Relaxed structures: Al0.5Ga0.5Sb/In0.6875Al0.3125As0.8125Sb0.1875 on In0.9375Al0.0625As(001)

Each layer is strained to the substrate's lattice, and an alloy is one quasirandom cell.

Bulk In0.6875Al0.3125As0.8125Sb0.1875, strained in its (001) plane (5 Al, 13 As, 11 In and 3 Sb atoms), relaxed in r2SCAN+rVV10:
32
Lattice="8.5701 0 0 0 8.5701 0 0 0 12.0129" pbc="T T T"
In 0.091 8.551 0.586
In 4.165 0.08 0.662
Al 0.04 4.28 0.702
In 4.262 4.23 0.787
Sb 6.433 0.018 2.219
As 2.015 4.281 2.186
As 6.563 4.266 2.168
As 2.109 0.006 2.251
In 2.111 6.406 3.728
In 2.098 2.166 3.753
In 6.472 6.34 3.826
In 6.482 2.23 3.86
As 4.255 2.187 5.285
As 4.249 6.388 5.254
As 0.046 2.075 5.393
As 0.054 6.502 5.368
Al 0.12 0.005 6.743
In 0.041 4.287 6.827
In 4.173 8.558 6.766
In 4.24 4.305 6.853
As 6.443 4.358 8.309
Sb 6.538 8.492 8.26
As 2.013 0.016 8.353
As 2.122 4.27 8.412
Al 2.094 2.168 9.746
Al 2.013 6.406 9.667
In 6.45 2.221 9.832
Al 6.574 6.317 9.761
As 4.145 2.185 11.14
Sb 4.266 6.407 11.07
As 0.041 6.284 11.185
As 0.123 2.266 11.253

A superlattice of the two layers (18 Al, 20 As, 12 Ga, 18 In and 28 Sb atoms), relaxed in r2SCAN:
96
Lattice="8.5701 0 0 0 8.5701 0 0 0 36.6569" pbc="T T T"
Ga 4.294 8.569 0.745
Ga 4.266 4.284 0.804
Al 8.559 8.557 0.768
Ga 0.014 4.295 0.855
Sb 6.412 4.289 2.341
Sb 2.154 8.566 2.3
Sb 6.413 8.563 2.321
Sb 2.154 4.287 2.369
Al 2.151 2.126 3.883
Al 6.416 2.137 3.883
Al 2.151 6.443 3.886
Ga 6.407 6.429 3.872
Sb 8.568 2.136 5.431
Sb 4.293 6.426 5.444
Sb 8.553 6.433 5.415
Sb 4.284 2.144 5.452
Ga 4.289 4.289 6.989
Al 8.565 4.29 6.979
Al 4.29 8.567 7
Al 8.562 8.564 6.989
Sb 2.151 4.292 8.53
Sb 6.417 4.284 8.543
Sb 2.14 8.559 8.539
Sb 6.428 0.001 8.551
Al 2.147 2.141 10.085
Ga 6.416 2.141 10.087
Ga 2.152 6.424 10.084
Ga 6.418 6.428 10.082
Sb 4.294 2.127 11.645
Sb 8.557 2.144 11.616
Sb 4.288 6.441 11.634
Sb 8.568 6.427 11.602
Ga 4.301 4.289 13.148
Ga 8.556 4.292 13.132
Al 0.001 8.565 13.169
Ga 4.29 8.565 13.214
Sb 2.138 4.285 14.64
Sb 2.13 0.001 14.749
Sb 6.435 4.289 14.695
Sb 6.446 8.558 14.75
Al 2.126 6.377 16.248
Al 2.125 2.195 16.252
Al 6.453 2.159 16.28
Ga 6.455 6.403 16.275
Sb 4.279 2.192 17.763
Sb 0.014 2.268 17.847
Sb 0.01 6.306 17.842
Sb 4.286 6.386 17.756
In 0.092 0 19.434
In 4.185 0.002 19.437
In 4.321 4.292 19.587
Al 8.56 4.287 19.577
As 2.141 0.009 21.05
Sb 6.422 0.002 21.047
As 2.044 4.285 20.964
As 6.553 4.29 21.053
In 2.114 6.405 22.531
In 2.129 2.174 22.552
In 6.461 2.215 22.689
In 6.476 6.362 22.695
As 4.25 2.192 24.123
As 4.236 6.392 24.084
As 0.058 2.074 24.18
As 0.075 6.504 24.194
Al 0.131 0.015 25.549
In 0.045 4.278 25.637
In 4.167 8.56 25.593
In 4.236 4.312 25.682
As 6.448 4.358 27.124
Sb 6.547 8.493 27.063
As 2.008 0.021 27.165
As 2.116 4.268 27.231
Al 2.009 6.412 28.472
Al 2.092 2.163 28.557
In 6.453 2.217 28.644
Al 6.58 6.321 28.568
As 4.14 2.172 29.939
Sb 4.264 6.422 29.862
As 0.046 6.289 29.99
As 0.128 2.262 30.064
In 0.091 8.549 31.414
In 4.155 0.08 31.493
Al 0.051 4.284 31.511
In 4.24 4.232 31.568
As 6.544 4.263 32.914
Sb 6.431 0.016 33.041
As 2.024 4.284 33.008
As 2.101 8.568 33.092
In 2.097 2.167 34.58
In 6.473 2.267 34.631
In 6.446 6.299 34.59
In 2.123 6.398 34.576
As 4.274 2.18 36.098
As 4.281 6.388 36.103
As 0.01 2.172 36.193
As 0.001 6.395 36.151
